Relaxed structures from a DFT study of an adlayer of SiCl on Mo(321)

They can include metastable forms and reference structures, such as a clean host or a free molecule. Learned potentials proposed many of the starting structures, and made any amorphous part.

A slab (ClMo66Si), relaxed in rev-vdW-DF2 with the first 30 atoms held:
68
Lattice="9.9571 0 0 -1.9914 11.1768 0 0 0 27.5" pbc="T T F"
Mo 0 0 6
Mo 7.966 1.863 6
Mo 5.974 3.726 6
Mo 3.983 5.588 6
Mo 1.991 7.451 6
Mo 0 9.314 6
Mo 2.987 0.532 6.841
Mo 0.996 2.395 6.841
Mo 8.961 4.258 6.841
Mo 6.97 6.121 6.841
Mo 4.978 7.983 6.841
Mo 2.987 9.846 6.841
Mo 5.974 1.065 7.683
Mo 3.983 2.927 7.683
Mo 1.991 4.79 7.683
Mo 0 6.653 7.683
Mo 7.966 8.516 7.683
Mo 5.974 10.379 7.683
Mo 8.961 1.597 8.525
Mo 6.97 3.46 8.525
Mo 4.978 5.322 8.525
Mo 2.987 7.185 8.525
Mo 0.996 9.048 8.525
Mo -0.996 10.911 8.525
Mo 3.983 0.266 9.366
Mo 1.991 2.129 9.366
Mo 0 3.992 9.366
Mo 7.966 5.854 9.366
Mo 5.974 7.717 9.366
Mo 3.983 9.58 9.366
Mo 6.978 0.791 10.226
Mo 4.989 2.662 10.213
Mo 3.006 4.527 10.216
Mo 1.017 6.384 10.229
Mo -0.975 8.24 10.214
Mo 6.981 10.109 10.185
Mo 0.033 1.313 11.058
Mo 8.006 3.172 11.065
Mo 6.011 5.035 11.072
Mo 4.026 6.899 11.073
Mo 2.035 8.767 11.078
Mo 0.047 10.623 11.057
Mo 5.014 0.011 11.914
Mo 2.99 1.856 11.874
Mo 1.03 3.7 11.915
Mo -0.958 5.563 11.908
Mo 7.005 7.425 11.903
Mo 5.001 9.306 11.894
Mo 7.927 9.86 12.646
Mo 7.952 0.533 12.761
Mo 5.961 2.398 12.766
Mo 3.993 4.234 12.768
Mo 2.015 6.107 12.783
Mo 0.042 7.961 12.807
Mo 0.985 1.062 13.522
Mo 8.93 2.942 13.475
Mo 6.926 4.782 13.478
Mo 4.982 6.697 13.494
Mo 3.007 8.553 13.491
Mo 0.981 10.403 13.511
Mo 2.007 3.4 14.234
Mo -0.052 5.296 14.236
Mo 3.956 1.638 14.318
Mo 7.991 7.158 14.256
Mo 6.024 9.078 14.262
Mo 4.027 10.854 14.281
Si -0.964 9.465 14.883
Cl 5.19 0.845 16.287

A slab (ClMo66Si), relaxed in rev-vdW-DF2 with the first 30 atoms held:
68
Lattice="9.9571 0 0 -1.9914 11.1768 0 0 0 27.5" pbc="T T F"
Mo 0 0 6
Mo 7.966 1.863 6
Mo 5.974 3.726 6
Mo 3.983 5.588 6
Mo 1.991 7.451 6
Mo 0 9.314 6
Mo 2.987 0.532 6.841
Mo 0.996 2.395 6.841
Mo 8.961 4.258 6.841
Mo 6.97 6.121 6.841
Mo 4.978 7.983 6.841
Mo 2.987 9.846 6.841
Mo 5.974 1.065 7.683
Mo 3.983 2.927 7.683
Mo 1.991 4.79 7.683
Mo 0 6.653 7.683
Mo 7.966 8.516 7.683
Mo 5.974 10.379 7.683
Mo 8.961 1.597 8.525
Mo 6.97 3.46 8.525
Mo 4.978 5.322 8.525
Mo 2.987 7.185 8.525
Mo 0.996 9.048 8.525
Mo -0.996 10.911 8.525
Mo 3.983 0.266 9.366
Mo 1.991 2.129 9.366
Mo 0 3.992 9.366
Mo 7.966 5.854 9.366
Mo 5.974 7.717 9.366
Mo 3.983 9.58 9.366
Mo 6.987 0.797 10.212
Mo 4.996 2.654 10.221
Mo 3.003 4.52 10.235
Mo 1.02 6.373 10.218
Mo -0.984 8.242 10.188
Mo 6.99 10.1 10.218
Mo 0.042 1.31 11.063
Mo 8.001 3.169 11.072
Mo 6.015 5.029 11.073
Mo 4.023 6.894 11.078
Mo 2.036 8.751 11.058
Mo 0.042 10.627 11.068
Mo 3.021 1.829 11.919
Mo 1.036 3.698 11.918
Mo -0.955 5.559 11.903
Mo 6.996 7.431 11.906
Mo 5.034 9.308 11.884
Mo 3.026 11.146 11.92
Mo -0.023 7.992 12.675
Mo 7.982 0.538 12.775
Mo 5.986 2.389 12.773
Mo 4.019 4.238 12.792
Mo 7.972 9.858 12.753
Mo 2.044 6.097 12.858
Mo 0.969 1.067 13.484
Mo 8.91 2.911 13.482
Mo 6.964 4.822 13.497
Mo 4.99 6.668 13.491
Mo 2.988 8.527 13.512
Mo 0.964 10.365 13.535
Mo 3.962 1.562 14.226
Mo 1.95 3.421 14.24
Mo -0.004 5.291 14.242
Mo 8.003 7.202 14.237
Mo 5.966 9.036 14.204
Mo 3.957 10.892 14.232
Si 1.056 7.628 14.91
Cl 0.936 7.919 17.002

A slab (Cl3Mo66Si3), relaxed in rev-vdW-DF2 with the first 30 atoms held:
72
Lattice="9.9571 0 0 -1.9914 11.1768 0 0 0 27.5" pbc="T T F"
Mo 0 0 6
Mo 7.966 1.863 6
Mo 5.974 3.726 6
Mo 3.983 5.588 6
Mo 1.991 7.451 6
Mo 0 9.314 6
Mo 2.987 0.532 6.841
Mo 0.996 2.395 6.841
Mo 8.961 4.258 6.841
Mo 6.97 6.121 6.841
Mo 4.978 7.983 6.841
Mo 2.987 9.846 6.841
Mo 5.974 1.065 7.683
Mo 3.983 2.927 7.683
Mo 1.991 4.79 7.683
Mo 0 6.653 7.683
Mo 7.966 8.516 7.683
Mo 5.974 10.379 7.683
Mo 8.961 1.597 8.525
Mo 6.97 3.46 8.525
Mo 4.978 5.322 8.525
Mo 2.987 7.185 8.525
Mo 0.996 9.048 8.525
Mo -0.996 10.911 8.525
Mo 3.983 0.266 9.366
Mo 1.991 2.129 9.366
Mo 0 3.992 9.366
Mo 7.966 5.854 9.366
Mo 5.974 7.717 9.366
Mo 3.983 9.58 9.366
Mo 6.971 0.8 10.197
Mo 4.99 2.655 10.215
Mo 2.988 4.525 10.197
Mo 1.008 6.38 10.215
Mo -0.995 8.251 10.197
Mo 6.982 10.106 10.215
Mo 0.054 1.317 11.036
Mo 6.028 5.042 11.036
Mo 2.045 8.768 11.036
Mo 8.007 3.196 11.075
Mo 4.025 6.921 11.075
Mo 0.042 10.647 11.075
Mo 3.036 1.841 11.906
Mo 1.022 3.69 11.923
Mo -0.946 5.566 11.906
Mo 6.997 7.416 11.923
Mo 5.028 9.292 11.906
Mo 3.014 11.141 11.923
Mo 7.94 0.544 12.664
Mo 3.957 4.269 12.664
Mo -0.026 7.995 12.664
Mo 6.02 2.417 12.765
Mo 2.037 6.142 12.765
Mo 8.011 9.868 12.765
Mo 8.986 2.832 13.515
Mo 5.003 6.557 13.515
Mo 1.021 10.283 13.515
Mo 1.036 1.05 13.596
Mo 7.01 4.775 13.596
Mo 3.027 8.501 13.596
Mo 4.054 1.535 14.296
Mo 1.965 3.588 14.315
Mo 0.071 5.261 14.296
Mo 7.939 7.314 14.315
Mo 6.045 8.987 14.296
Mo 3.956 11.039 14.315
Si 9.008 0.13 14.887
Si 5.025 3.856 14.886
Si 1.042 7.581 14.886
Cl 2.099 1.65 15.913
Cl 8.073 5.376 15.912
Cl 4.091 9.102 15.912

A slab (Cl3Mo66Si3), relaxed in rev-vdW-DF2 with the first 30 atoms held:
72
Lattice="9.9571 0 0 -1.9914 11.1768 0 0 0 27.5" pbc="T T F"
Mo 0 0 6
Mo 7.966 1.863 6
Mo 5.974 3.726 6
Mo 3.983 5.588 6
Mo 1.991 7.451 6
Mo 0 9.314 6
Mo 2.987 0.532 6.841
Mo 0.996 2.395 6.841
Mo 8.961 4.258 6.841
Mo 6.97 6.121 6.841
Mo 4.978 7.983 6.841
Mo 2.987 9.846 6.841
Mo 5.974 1.065 7.683
Mo 3.983 2.927 7.683
Mo 1.991 4.79 7.683
Mo 0 6.653 7.683
Mo 7.966 8.516 7.683
Mo 5.974 10.379 7.683
Mo 8.961 1.597 8.525
Mo 6.97 3.46 8.525
Mo 4.978 5.322 8.525
Mo 2.987 7.185 8.525
Mo 0.996 9.048 8.525
Mo -0.996 10.911 8.525
Mo 3.983 0.266 9.366
Mo 1.991 2.129 9.366
Mo 0 3.992 9.366
Mo 7.966 5.854 9.366
Mo 5.974 7.717 9.366
Mo 3.983 9.58 9.366
Mo 6.983 0.793 10.219
Mo 4.984 2.662 10.199
Mo 3.003 4.513 10.211
Mo 0.995 6.395 10.183
Mo -0.99 8.245 10.214
Mo 6.969 10.115 10.21
Mo 4.036 6.901 11.037
Mo 0.05 10.622 11.042
Mo 0.05 1.324 11.072
Mo 8.015 3.182 11.053
Mo 6.01 5.054 11.084
Mo 2.032 8.787 11.075
Mo 3.012 1.818 11.926
Mo 1.057 3.71 11.876
Mo -0.964 5.568 11.906
Mo 7.009 7.425 11.914
Mo 5.006 9.276 11.929
Mo 3.038 11.153 11.916
Mo 1.964 6.15 12.642
Mo 5.938 2.407 12.708
Mo 7.944 9.855 12.68
Mo 8.011 0.542 12.807
Mo 4.003 4.286 12.789
Mo 0.035 7.996 12.761
Mo 0.995 1.036 13.523
Mo 9.013 2.949 13.518
Mo 6.996 4.691 13.536
Mo 2.999 8.408 13.524
Mo 4.997 6.63 13.608
Mo 1.004 10.369 13.606
Mo 2.017 3.445 14.246
Mo 3.936 1.72 14.299
Mo 0.004 5.363 14.285
Mo 8.026 7.096 14.279
Mo 5.965 9.153 14.32
Mo 4.037 10.838 14.258
Si 7.1 2.055 14.904
Si 2.938 5.77 14.907
Si -0.946 9.397 14.898
Cl 6.072 7.198 15.909
Cl 2.115 11.002 15.909
Cl 6.935 2.268 16.997

A slab (Cl3Mo66Si3), relaxed in rev-vdW-DF2 with the first 30 atoms held:
72
Lattice="9.9571 0 0 -1.9914 11.1768 0 0 0 27.5" pbc="T T F"
Mo 0 0 6
Mo 7.966 1.863 6
Mo 5.974 3.726 6
Mo 3.983 5.588 6
Mo 1.991 7.451 6
Mo 0 9.314 6
Mo 2.987 0.532 6.841
Mo 0.996 2.395 6.841
Mo 8.961 4.258 6.841
Mo 6.97 6.121 6.841
Mo 4.978 7.983 6.841
Mo 2.987 9.846 6.841
Mo 5.974 1.065 7.683
Mo 3.983 2.927 7.683
Mo 1.991 4.79 7.683
Mo 0 6.653 7.683
Mo 7.966 8.516 7.683
Mo 5.974 10.379 7.683
Mo 8.961 1.597 8.525
Mo 6.97 3.46 8.525
Mo 4.978 5.322 8.525
Mo 2.987 7.185 8.525
Mo 0.996 9.048 8.525
Mo -0.996 10.911 8.525
Mo 3.983 0.266 9.366
Mo 1.991 2.129 9.366
Mo 0 3.992 9.366
Mo 7.966 5.854 9.366
Mo 5.974 7.717 9.366
Mo 3.983 9.58 9.366
Mo 6.976 0.805 10.193
Mo 4.992 2.654 10.213
Mo 2.986 4.532 10.198
Mo 1.003 6.381 10.216
Mo -0.994 8.252 10.209
Mo 6.988 10.103 10.217
Mo 6.025 5.03 11.047
Mo 0.05 1.317 11.052
Mo 8.003 3.193 11.085
Mo 4.031 6.911 11.068
Mo 2.039 8.76 11.052
Mo 0.044 10.633 11.078
Mo 3.044 1.841 11.882
Mo 1.031 3.708 11.914
Mo -0.954 5.562 11.921
Mo 6.991 7.404 11.935
Mo 5.046 9.295 11.885
Mo 3.017 11.144 11.912
Mo 7.93 0.558 12.697
Mo 3.963 4.282 12.661
Mo -0.032 7.994 12.716
Mo 5.99 2.416 12.794
Mo 2.024 6.126 12.813
Mo 7.991 9.859 12.821
Mo 1.048 1.078 13.523
Mo 8.983 2.825 13.541
Mo 4.964 6.605 13.527
Mo 3.013 8.54 13.512
Mo 0.996 10.336 13.546
Mo 6.965 4.771 13.619
Mo 4.003 1.556 14.236
Mo 0.037 5.243 14.249
Mo 5.982 9.025 14.23
Mo 2.008 3.49 14.282
Mo 7.939 7.287 14.301
Mo 3.971 10.926 14.262
Si 9.068 0.213 14.91
Si 4.941 3.861 14.918
Si 1.123 7.634 14.909
Cl 8.076 5.385 15.916
Cl 8.896 0.388 17.003
Cl 0.965 7.78 17.002

A slab (Cl3Mo66Si3), relaxed in rev-vdW-DF2 with the first 30 atoms held:
72
Lattice="9.9571 0 0 -1.9914 11.1768 0 0 0 27.5" pbc="T T F"
Mo 0 0 6
Mo 7.966 1.863 6
Mo 5.974 3.726 6
Mo 3.983 5.588 6
Mo 1.991 7.451 6
Mo 0 9.314 6
Mo 2.987 0.532 6.841
Mo 0.996 2.395 6.841
Mo 8.961 4.258 6.841
Mo 6.97 6.121 6.841
Mo 4.978 7.983 6.841
Mo 2.987 9.846 6.841
Mo 5.974 1.065 7.683
Mo 3.983 2.927 7.683
Mo 1.991 4.79 7.683
Mo 0 6.653 7.683
Mo 7.966 8.516 7.683
Mo 5.974 10.379 7.683
Mo 8.961 1.597 8.525
Mo 6.97 3.46 8.525
Mo 4.978 5.322 8.525
Mo 2.987 7.185 8.525
Mo 0.996 9.048 8.525
Mo -0.996 10.911 8.525
Mo 3.983 0.266 9.366
Mo 1.991 2.129 9.366
Mo 0 3.992 9.366
Mo 7.966 5.854 9.366
Mo 5.974 7.717 9.366
Mo 3.983 9.58 9.366
Mo 6.974 0.798 10.185
Mo 4.983 2.659 10.203
Mo 2.998 4.535 10.234
Mo 1.009 6.389 10.204
Mo -0.989 8.252 10.196
Mo 6.981 10.106 10.215
Mo 0.05 1.324 11.04
Mo 8.007 3.189 11.054
Mo 6.025 5.047 11.079
Mo 4.008 6.915 11.06
Mo 2.039 8.75 11.058
Mo 0.052 10.653 11.068
Mo 1.02 3.727 11.849
Mo 3.032 1.869 11.91
Mo -0.967 5.56 11.933
Mo 6.994 7.43 11.911
Mo 5.011 9.296 11.914
Mo 3.005 11.13 11.92
Mo -0.013 8.024 12.635
Mo 7.933 0.537 12.659
Mo 5.942 2.405 12.669
Mo 8.008 9.848 12.749
Mo 3.969 4.269 12.751
Mo 2.017 6.115 12.83
Mo 1.037 1.094 13.502
Mo 5.011 6.587 13.488
Mo 9.003 2.899 13.551
Mo 7.003 4.722 13.604
Mo 2.99 8.477 13.606
Mo 1.022 10.405 13.554
Mo 4.036 1.558 14.329
Mo 1.968 3.481 14.334
Mo 0.069 5.27 14.275
Mo 7.968 7.235 14.266
Mo 6.021 9.094 14.285
Mo 3.979 11.025 14.361
Si 9.063 0.218 14.919
Si 7.041 2.085 14.937
Si 0.873 7.652 14.912
Cl 6.228 5.906 15.69
Cl 4.041 9.088 15.913
Cl 3.247 2.814 16.308

A slab (Cl3Mo66Si3), relaxed in rev-vdW-DF2 with the first 30 atoms held:
72
Lattice="9.9571 0 0 -1.9914 11.1768 0 0 0 27.5" pbc="T T F"
Mo 0 0 6
Mo 7.966 1.863 6
Mo 5.974 3.726 6
Mo 3.983 5.588 6
Mo 1.991 7.451 6
Mo 0 9.314 6
Mo 2.987 0.532 6.841
Mo 0.996 2.395 6.841
Mo 8.961 4.258 6.841
Mo 6.97 6.121 6.841
Mo 4.978 7.983 6.841
Mo 2.987 9.846 6.841
Mo 5.974 1.065 7.683
Mo 3.983 2.927 7.683
Mo 1.991 4.79 7.683
Mo 0 6.653 7.683
Mo 7.966 8.516 7.683
Mo 5.974 10.379 7.683
Mo 8.961 1.597 8.525
Mo 6.97 3.46 8.525
Mo 4.978 5.322 8.525
Mo 2.987 7.185 8.525
Mo 0.996 9.048 8.525
Mo -0.996 10.911 8.525
Mo 3.983 0.266 9.366
Mo 1.991 2.129 9.366
Mo 0 3.992 9.366
Mo 7.966 5.854 9.366
Mo 5.974 7.717 9.366
Mo 3.983 9.58 9.366
Mo 6.973 0.806 10.202
Mo 4.994 2.652 10.218
Mo 2.99 4.532 10.202
Mo 1.011 6.378 10.218
Mo -0.992 8.258 10.202
Mo 6.985 10.103 10.218
Mo 0.048 1.306 11.056
Mo 8.01 3.181 11.077
Mo 6.022 5.032 11.056
Mo 4.027 6.907 11.077
Mo 2.039 8.757 11.056
Mo 0.045 10.632 11.077
Mo 3.046 1.841 11.889
Mo 1.023 3.693 11.924
Mo -0.937 5.567 11.89
Mo 6.997 7.418 11.924
Mo 5.037 9.293 11.89
Mo 3.014 11.144 11.924
Mo 7.938 0.555 12.704
Mo 3.955 4.28 12.704
Mo -0.028 8.006 12.704
Mo 5.993 2.402 12.828
Mo 2.01 6.128 12.828
Mo 7.984 9.854 12.828
Mo 1.027 1.074 13.521
Mo 8.954 2.874 13.545
Mo 7.001 4.799 13.521
Mo 4.971 6.599 13.545
Mo 3.018 8.525 13.521
Mo 0.989 10.325 13.545
Mo 3.985 1.571 14.222
Mo 0.002 5.296 14.222
Mo 5.976 9.023 14.222
Mo 1.99 3.468 14.263
Mo 7.964 7.193 14.263
Mo 3.981 10.919 14.263
Si 9.066 0.207 14.92
Si 5.082 3.932 14.92
Si 1.1 7.658 14.92
Cl 8.881 0.36 17.009
Cl 4.899 4.089 17.009
Cl 0.915 7.805 17.01

A slab (Cl3Mo66Si3), relaxed in rev-vdW-DF2 with the first 30 atoms held:
72
Lattice="9.9571 0 0 -1.9914 11.1768 0 0 0 27.5" pbc="T T F"
Mo 0 0 6
Mo 7.966 1.863 6
Mo 5.974 3.726 6
Mo 3.983 5.588 6
Mo 1.991 7.451 6
Mo 0 9.314 6
Mo 2.987 0.532 6.841
Mo 0.996 2.395 6.841
Mo 8.961 4.258 6.841
Mo 6.97 6.121 6.841
Mo 4.978 7.983 6.841
Mo 2.987 9.846 6.841
Mo 5.974 1.065 7.683
Mo 3.983 2.927 7.683
Mo 1.991 4.79 7.683
Mo 0 6.653 7.683
Mo 7.966 8.516 7.683
Mo 5.974 10.379 7.683
Mo 8.961 1.597 8.525
Mo 6.97 3.46 8.525
Mo 4.978 5.322 8.525
Mo 2.987 7.185 8.525
Mo 0.996 9.048 8.525
Mo -0.996 10.911 8.525
Mo 3.983 0.266 9.366
Mo 1.991 2.129 9.366
Mo 0 3.992 9.366
Mo 7.966 5.854 9.366
Mo 5.974 7.717 9.366
Mo 3.983 9.58 9.366
Mo 6.967 0.802 10.18
Mo 4.99 2.668 10.223
Mo 3.002 4.528 10.227
Mo 1.021 6.366 10.222
Mo -0.978 8.238 10.196
Mo 6.978 10.11 10.192
Mo 0.044 1.332 11.048
Mo 8.006 3.19 11.081
Mo 6.011 5.052 11.052
Mo 4.028 6.909 11.096
Mo 2.051 8.764 11.058
Mo 0.053 10.637 11.067
Mo 3.033 1.838 11.905
Mo -0.955 5.544 11.922
Mo 7.004 7.423 11.907
Mo 5.005 9.296 11.887
Mo 3.028 11.15 11.902
Mo 1.033 3.682 11.953
Mo 7.92 0.561 12.634
Mo 7.935 9.857 12.646
Mo 5.958 2.413 12.732
Mo 0.01 7.965 12.669
Mo 4.013 4.263 12.788
Mo 2.068 6.121 12.819
Mo 6.965 4.797 13.53
Mo 5.08 6.671 13.508
Mo 0.965 10.38 13.547
Mo 0.996 1.034 13.592
Mo 8.939 2.825 13.593
Mo 3.042 8.535 13.611
Mo 3.967 1.578 14.223
Mo 4.015 10.947 14.249
Mo 2.002 3.416 14.259
Mo -0.006 5.253 14.291
Mo 8.078 7.37 14.311
Mo 6.085 9.093 14.297
Si 8.866 0.314 14.943
Si 0.982 7.435 14.928
Si -1.167 9.808 15.14
Cl 8.156 4.04 15.666
Cl 2.613 8.311 16.207
Cl -0.657 9.993 17.201

A slab (Cl4Mo66Si4), relaxed in rev-vdW-DF2 with the first 30 atoms held:
74
Lattice="9.9571 0 0 -1.9914 11.1768 0 0 0 27.5" pbc="T T F"
Mo 0 0 6
Mo 7.966 1.863 6
Mo 5.974 3.726 6
Mo 3.983 5.588 6
Mo 1.991 7.451 6
Mo 0 9.314 6
Mo 2.987 0.532 6.841
Mo 0.996 2.395 6.841
Mo 8.961 4.258 6.841
Mo 6.97 6.121 6.841
Mo 4.978 7.983 6.841
Mo 2.987 9.846 6.841
Mo 5.974 1.065 7.683
Mo 3.983 2.927 7.683
Mo 1.991 4.79 7.683
Mo 0 6.653 7.683
Mo 7.966 8.516 7.683
Mo 5.974 10.379 7.683
Mo 8.961 1.597 8.525
Mo 6.97 3.46 8.525
Mo 4.978 5.322 8.525
Mo 2.987 7.185 8.525
Mo 0.996 9.048 8.525
Mo -0.996 10.911 8.525
Mo 3.983 0.266 9.366
Mo 1.991 2.129 9.366
Mo 0 3.992 9.366
Mo 7.966 5.854 9.366
Mo 5.974 7.717 9.366
Mo 3.983 9.58 9.366
Mo 6.97 0.8 10.196
Mo 4.992 2.654 10.221
Mo 2.983 4.52 10.164
Mo 0.996 6.388 10.196
Mo -0.982 8.242 10.221
Mo 6.966 10.109 10.164
Mo 0.05 1.334 11.064
Mo 8.014 3.189 11.09
Mo 6.028 5.041 11.056
Mo 4.032 6.922 11.064
Mo 2.04 8.778 11.09
Mo 0.053 10.629 11.056
Mo 3.036 1.823 11.904
Mo 1.028 3.688 11.912
Mo -0.961 5.554 11.933
Mo 7.019 7.411 11.904
Mo 5.011 9.276 11.911
Mo 3.022 11.143 11.933
Mo 3.96 4.269 12.609
Mo 7.943 9.857 12.608
Mo 7.948 0.548 12.658
Mo 1.974 6.136 12.658
Mo 6.002 2.409 12.803
Mo 0.027 7.997 12.803
Mo 1.027 1.028 13.556
Mo 9.003 2.88 13.644
Mo 6.967 4.754 13.612
Mo 5.01 6.617 13.556
Mo 3.028 8.469 13.644
Mo 0.993 10.342 13.612
Mo 3.977 1.755 14.289
Mo 2.071 3.554 14.323
Mo 0.036 5.272 14.271
Mo 7.96 7.343 14.289
Mo 6.054 9.142 14.323
Mo 4.019 10.861 14.271
Si 8.926 0.338 14.974
Si 4.8 4.157 14.984
Si 2.952 5.926 14.974
Si -1.175 9.745 14.984
Cl 8.145 5.541 15.959
Cl 2.171 11.129 15.959
Cl 8.423 2.197 16.189
Cl 2.448 7.786 16.189

A slab (Cl4Mo66Si4), relaxed in rev-vdW-DF2 with the first 30 atoms held:
74
Lattice="9.9571 0 0 -1.9914 11.1768 0 0 0 27.5" pbc="T T F"
Mo 0 0 6
Mo 7.966 1.863 6
Mo 5.974 3.726 6
Mo 3.983 5.588 6
Mo 1.991 7.451 6
Mo 0 9.314 6
Mo 2.987 0.532 6.841
Mo 0.996 2.395 6.841
Mo 8.961 4.258 6.841
Mo 6.97 6.121 6.841
Mo 4.978 7.983 6.841
Mo 2.987 9.846 6.841
Mo 5.974 1.065 7.683
Mo 3.983 2.927 7.683
Mo 1.991 4.79 7.683
Mo 0 6.653 7.683
Mo 7.966 8.516 7.683
Mo 5.974 10.379 7.683
Mo 8.961 1.597 8.525
Mo 6.97 3.46 8.525
Mo 4.978 5.322 8.525
Mo 2.987 7.185 8.525
Mo 0.996 9.048 8.525
Mo -0.996 10.911 8.525
Mo 3.983 0.266 9.366
Mo 1.991 2.129 9.366
Mo 0 3.992 9.366
Mo 7.966 5.854 9.366
Mo 5.974 7.717 9.366
Mo 3.983 9.58 9.366
Mo 6.96 0.806 10.193
Mo 4.992 2.663 10.219
Mo 2.993 4.531 10.201
Mo 1.015 6.367 10.22
Mo -0.982 8.243 10.186
Mo 6.968 10.116 10.187
Mo 0.04 1.33 11.049
Mo 8.015 3.18 11.078
Mo 6.029 5.039 11.076
Mo 4.032 6.919 11.095
Mo 2.048 8.765 11.053
Mo 0.062 10.642 11.069
Mo 3.042 1.829 11.902
Mo 1.022 3.667 11.94
Mo -0.933 5.556 11.896
Mo 7 7.419 11.918
Mo 5.003 9.29 11.893
Mo 3.031 11.138 11.917
Mo 7.934 9.841 12.615
Mo 7.93 0.553 12.67
Mo 3.947 4.288 12.708
Mo -0.007 7.986 12.672
Mo 5.989 2.402 12.816
Mo 2.024 6.135 12.805
Mo 7.008 4.798 13.526
Mo 0.995 1.02 13.578
Mo 8.954 2.883 13.623
Mo 5.064 6.652 13.561
Mo 3.061 8.522 13.597
Mo 0.926 10.332 13.555
Mo 3.967 1.588 14.221
Mo 2.036 3.478 14.28
Mo 0.027 5.291 14.259
Mo 8.052 7.297 14.295
Mo 6.123 9.125 14.304
Mo 3.995 10.927 14.275
Si 5.057 3.911 14.928
Si 1.014 7.484 14.935
Si 8.829 0.416 14.998
Si -1.285 9.931 15.137
Cl 8.395 2.283 16.195
Cl 2.741 8.329 16.175
Cl 4.988 4.29 16.997
Cl -0.686 9.851 17.175

A slab (Cl4Mo66Si4), relaxed in rev-vdW-DF2 with the first 30 atoms held:
74
Lattice="9.9571 0 0 -1.9914 11.1768 0 0 0 27.5" pbc="T T F"
Mo 0 0 6
Mo 7.966 1.863 6
Mo 5.974 3.726 6
Mo 3.983 5.588 6
Mo 1.991 7.451 6
Mo 0 9.314 6
Mo 2.987 0.532 6.841
Mo 0.996 2.395 6.841
Mo 8.961 4.258 6.841
Mo 6.97 6.121 6.841
Mo 4.978 7.983 6.841
Mo 2.987 9.846 6.841
Mo 5.974 1.065 7.683
Mo 3.983 2.927 7.683
Mo 1.991 4.79 7.683
Mo 0 6.653 7.683
Mo 7.966 8.516 7.683
Mo 5.974 10.379 7.683
Mo 8.961 1.597 8.525
Mo 6.97 3.46 8.525
Mo 4.978 5.322 8.525
Mo 2.987 7.185 8.525
Mo 0.996 9.048 8.525
Mo -0.996 10.911 8.525
Mo 3.983 0.266 9.366
Mo 1.991 2.129 9.366
Mo 0 3.992 9.366
Mo 7.966 5.854 9.366
Mo 5.974 7.717 9.366
Mo 3.983 9.58 9.366
Mo 6.977 0.804 10.201
Mo 4.989 2.66 10.216
Mo 2.992 4.52 10.189
Mo 1.01 6.39 10.236
Mo -0.969 8.235 10.22
Mo 6.975 10.111 10.186
Mo 6.016 5.037 11.027
Mo 0.041 1.319 11.067
Mo 8.012 3.187 11.074
Mo 4.032 6.904 11.08
Mo 2.039 8.785 11.08
Mo 0.049 10.63 11.056
Mo 3.033 1.833 11.895
Mo 1.023 3.682 11.925
Mo -0.944 5.575 11.907
Mo 6.999 7.399 11.903
Mo 5.008 9.284 11.897
Mo 3.041 11.16 11.901
Mo 7.953 9.824 12.616
Mo 7.956 0.557 12.705
Mo 3.952 4.271 12.682
Mo 2.038 6.162 12.738
Mo 5.974 2.378 12.781
Mo 0.008 7.979 12.873
Mo 6.963 4.787 13.534
Mo 4.98 6.667 13.531
Mo 3.017 8.537 13.508
Mo 1.002 10.389 13.543
Mo 0.997 1.054 13.593
Mo 9.002 2.907 13.642
Mo 1.961 3.525 14.242
Mo 0.063 5.301 14.249
Mo 6.048 9.08 14.234
Mo 4.047 1.538 14.303
Mo 4.002 10.905 14.263
Mo 8.057 7.151 14.422
Si 5.095 3.963 14.839
Si -1.029 9.769 14.919
Si 8.913 0.305 15.041
Si 8.15 4.621 15.685
Cl 4.482 2.738 16.589
Cl 8.355 8.346 16.65
Cl 8.356 0.827 17.025
Cl 7.622 4.402 17.679

A slab (Cl6Mo66Si6), relaxed in rev-vdW-DF2 with the first 30 atoms held:
78
Lattice="9.9571 0 0 -1.9914 11.1768 0 0 0 27.5" pbc="T T F"
Mo 0 0 6
Mo 7.966 1.863 6
Mo 5.974 3.726 6
Mo 3.983 5.588 6
Mo 1.991 7.451 6
Mo 0 9.314 6
Mo 2.987 0.532 6.841
Mo 0.996 2.395 6.841
Mo 8.961 4.258 6.841
Mo 6.97 6.121 6.841
Mo 4.978 7.983 6.841
Mo 2.987 9.846 6.841
Mo 5.974 1.065 7.683
Mo 3.983 2.927 7.683
Mo 1.991 4.79 7.683
Mo 0 6.653 7.683
Mo 7.966 8.516 7.683
Mo 5.974 10.379 7.683
Mo 8.961 1.597 8.525
Mo 6.97 3.46 8.525
Mo 4.978 5.322 8.525
Mo 2.987 7.185 8.525
Mo 0.996 9.048 8.525
Mo -0.996 10.911 8.525
Mo 3.983 0.266 9.366
Mo 1.991 2.129 9.366
Mo 0 3.992 9.366
Mo 7.966 5.854 9.366
Mo 5.974 7.717 9.366
Mo 3.983 9.58 9.366
Mo 6.986 0.787 10.213
Mo 4.974 2.655 10.18
Mo 2.99 4.535 10.199
Mo 1.012 6.375 10.213
Mo -1 8.243 10.18
Mo 6.973 10.124 10.199
Mo 8.009 3.185 11.023
Mo 2.035 8.773 11.023
Mo 0.041 1.336 11.08
Mo 6.017 5.052 11.067
Mo 4.024 6.924 11.08
Mo 0.042 10.64 11.067
Mo 3.005 1.838 11.928
Mo 1.049 3.7 11.895
Mo -0.959 5.54 11.895
Mo 6.987 7.426 11.928
Mo 5.031 9.288 11.895
Mo 3.024 11.129 11.895
Mo 5.971 2.379 12.623
Mo -0.003 7.967 12.623
Mo 3.993 4.303 12.655
Mo 7.976 9.892 12.655
Mo 7.96 0.507 12.794
Mo 1.985 6.095 12.794
Mo 8.93 2.909 13.568
Mo 6.999 4.784 13.56
Mo 2.956 8.498 13.568
Mo 1.024 10.372 13.56
Mo 1.076 1.062 13.674
Mo 5.059 6.651 13.674
Mo 4.068 1.641 14.235
Mo 8.051 7.229 14.235
Mo 2.111 3.493 14.408
Mo 0.082 5.254 14.384
Mo 6.094 9.082 14.408
Mo 4.065 10.842 14.384
Si 6.885 2.336 14.927
Si 0.912 7.923 14.927
Si 4.918 4.038 14.974
Si -1.057 9.627 14.974
Si 0.178 2.558 15.656
Si 4.162 8.145 15.656
Cl 3.171 4.384 16.546
Cl 7.152 9.976 16.546
Cl 6.385 0.907 16.602
Cl 0.415 6.497 16.602
Cl -0.265 2.405 17.672
Cl 3.718 7.993 17.672
